Relaxed structures: Sr2Mg5Si3

One point defect at a time was put into Sr2Mg5Si3: Si-on-Mg antisite (8-fold site); Si vacancy (site 2 of 3); H interstitial. The perfect cell has 30 atoms. Its lattice was held, and the atoms relaxed.

Sr2Mg5Si3 (P4mm), relaxed in r2SCAN:
{"group": "P4mm", "cell": {"a": 4.492, "c": 11.898}, "sites": [["Mg", "1a", 0, 0, 0.593], ["Mg", "2c", 0, 0.5, 0.2346], ["Mg", "2c", 0, 0.5, 0.7639], ["Si", "1a", 0, 0, 0.3682], ["Si", "1b", 0.5, 0.5, 0.1012], ["Si", "1b", 0.5, 0.5, 0.8978], ["Sr", "1a", 0, 0, 0.0002], ["Sr", "1b", 0.5, 0.5, 0.4701]]}

A neutral Si-on-Mg antisite (8-fold site) in Sr2Mg5Si3 (P4mm), 30-atom cell, relaxed in r2SCAN:
30
Lattice="4.4924 4.4924 0 -8.9848 4.4924 0 0 0 11.8976" pbc="T T T"
Si -2.246 2.246 1.216
Si -6.735 6.718 1.166
Si -2.25 6.759 1.166
Mg 0.008 2.234 2.796
Mg -4.5 2.259 2.796
Mg -6.739 4.492 2.802
Mg -2.254 4.483 2.785
Mg 2.254 4.502 2.785
Mg -4.492 6.739 2.787
Si -8.956 4.493 4.416
Si -4.522 4.491 4.416
Si 0 4.492 4.361
Sr 2.288 2.341 5.606
Sr -2.288 6.644 5.606
Sr -2.246 2.246 5.652
Mg 0 4.492 7.051
Mg -8.862 4.508 7.155
Mg -4.615 4.477 7.155
Mg -2.241 4.504 9.019
Mg 2.241 4.481 9.019
Mg -4.492 6.739 9.044
Mg 0.003 2.249 9.068
Mg -0.003 6.736 9.068
Si -6.739 4.492 9.24
Si -6.73 6.662 10.626
Si -2.255 6.815 10.626
Si -2.246 2.246 10.684
Sr -4.486 4.497 11.859
Sr 0 4.492 11.894
Sr 4.486 4.488 11.859

A neutral Si-on-Mg antisite (8-fold site) in Sr2Mg5Si3 (P4mm), 30-atom cell, relaxed in PBEsol:
30
Lattice="4.4499 4.4499 0 -8.8998 4.4499 0 0 0 11.8655" pbc="T T T"
Si -2.225 2.225 1.202
Si -6.672 6.66 1.153
Si -2.228 6.69 1.153
Mg -4.461 2.237 2.79
Mg 0.011 2.213 2.79
Mg -6.675 4.45 2.791
Mg -2.235 4.441 2.776
Mg 2.235 4.458 2.776
Mg -4.45 6.675 2.78
Si -4.479 4.447 4.423
Si 0 4.45 4.37
Si -8.87 4.453 4.423
Sr -2.225 2.225 5.625
Sr 2.271 2.326 5.576
Sr -2.271 6.574 5.576
Mg 0 4.45 7.037
Mg -4.611 4.43 7.136
Mg -8.739 4.47 7.136
Mg 0.009 2.225 9.043
Mg 2.232 4.442 8.991
Mg -2.232 4.458 8.991
Mg -4.45 6.675 9.016
Mg -0.009 6.675 9.043
Si -6.675 4.45 9.229
Si -6.663 6.606 10.606
Si -2.236 6.744 10.606
Si -2.225 2.225 10.659
Sr -4.448 4.455 11.822
Sr -4.451 8.895 11.822
Sr 0 4.45 11.859

A neutral Si vacancy (site 2 of 3) in Sr2Mg5Si3 (P4mm), 30-atom cell, relaxed in r2SCAN:
{"group": "Cmm2", "cell": {"a": 6.353, "b": 19.06, "c": 11.898}, "sites": [["Mg", "2a", 0, 0, 0.5924], ["Mg", "4c", 0.25, 0.25, 0.2343], ["Mg", "4c", 0.25, 0.25, 0.7621], ["Mg", "4e", 0, 0.3339, 0.5923], ["Mg", "8f", 0.2466, 0.4179, 0.7623], ["Mg", "8f", 0.2489, 0.4171, 0.2414], ["Si", "2a", 0, 0, 0.3692], ["Si", "2b", 0, 0.5, 0.8993], ["Si", "4e", 0, 0.1621, 0.0997], ["Si", "4e", 0, 0.1665, 0.8955], ["Si", "4e", 0, 0.3322, 0.3679], ["Sr", "2a", 0, 0, 0.9932], ["Sr", "2b", 0, 0.5, 0.4706], ["Sr", "4e", 0, 0.1667, 0.4746], ["Sr", "4e", 0, 0.3334, 0.9954]]}

A neutral Si vacancy (site 2 of 3) in Sr2Mg5Si3 (P4mm), 30-atom cell, relaxed in PBEsol:
{"group": "Cmm2", "cell": {"a": 6.293, "b": 18.879, "c": 11.866}, "sites": [["Mg", "2a", 0, 0, 0.593], ["Mg", "4c", 0.25, 0.25, 0.2343], ["Mg", "4c", 0.25, 0.25, 0.7613], ["Mg", "4e", 0, 0.3346, 0.5928], ["Mg", "8f", 0.2459, 0.4183, 0.7638], ["Mg", "8f", 0.2482, 0.4173, 0.2392], ["Si", "2a", 0, 0, 0.37], ["Si", "2b", 0, 0.5, 0.906], ["Si", "4e", 0, 0.1624, 0.0988], ["Si", "4e", 0, 0.1667, 0.8959], ["Si", "4e", 0, 0.3325, 0.3691], ["Sr", "2a", 0, 0, 0.9938], ["Sr", "2b", 0, 0.5, 0.4678], ["Sr", "4e", 0, 0.1667, 0.4724], ["Sr", "4e", 0, 0.3325, 0.9954]]}

A neutral H interstitial in Sr2Mg5Si3 (P4mm), 30-atom cell, relaxed in r2SCAN:
31
Lattice="4.4924 4.4924 0 -8.9848 4.4924 0 0 0 11.8976" pbc="T T T"
Sr -8.924 4.48 0.027
Sr -4.442 4.493 0.049
Sr 0.04 4.506 0.027
Si -2.192 2.244 1.233
Si -6.693 6.742 1.233
Si -2.196 6.739 1.242
Mg -4.441 2.246 2.829
Mg 0.05 2.247 2.82
Mg -6.69 4.493 2.826
Mg -2.194 4.493 2.826
Mg 2.297 4.493 2.82
Mg -4.443 6.741 2.829
Si -8.939 4.488 4.412
Si -4.442 4.493 4.404
Si 0.054 4.498 4.412
Sr -2.177 2.242 5.643
Sr -6.707 6.744 5.643
Sr -2.196 6.739 5.635
Mg -8.941 4.529 7.084
Mg -4.442 4.493 7.086
Mg 0.056 4.457 7.084
H 0.05 2.247 7.171
Mg -4.447 2.233 9.108
Mg -6.669 4.473 9.126
Mg -2.215 4.514 9.126
Mg 2.297 4.493 9.147
Mg -4.437 6.753 9.108
Mg 0.05 2.247 9.187
Si -2.214 2.257 10.703
Si -6.67 6.729 10.703
Si -2.196 6.739 10.717

A neutral H interstitial in Sr2Mg5Si3 (P4mm), 30-atom cell, relaxed in PBEsol:
31
Lattice="4.4499 4.4499 0 -8.8998 4.4499 0 0 0 11.8655" pbc="T T T"
Sr -8.841 4.44 0.024
Sr -4.4 4.451 0.048
Sr 0.041 4.461 0.024
Si -2.171 2.223 1.225
Si -6.629 6.678 1.225
Si -2.175 6.676 1.229
Mg -4.399 2.224 2.828
Mg 0.05 2.226 2.821
Mg -6.628 4.451 2.826
Mg -2.172 4.451 2.826
Mg 2.275 4.451 2.822
Mg -4.401 6.677 2.828
Si -8.854 4.444 4.42
Si -4.4 4.451 4.412
Si 0.054 4.458 4.42
Sr -2.147 2.221 5.621
Sr -6.653 6.681 5.621
Sr -2.175 6.676 5.612
H 0.05 2.226 7.106
Mg 0.056 4.424 7.07
Mg -8.856 4.477 7.07
Mg -4.4 4.451 7.071
Mg -4.408 2.216 9.078
Mg -6.61 4.435 9.091
Mg -2.19 4.466 9.091
Mg 2.275 4.451 9.111
Mg -4.392 6.685 9.078
Mg 0.05 2.226 9.152
Si -2.194 2.236 10.684
Si -6.606 6.665 10.684
Si -2.175 6.676 10.693
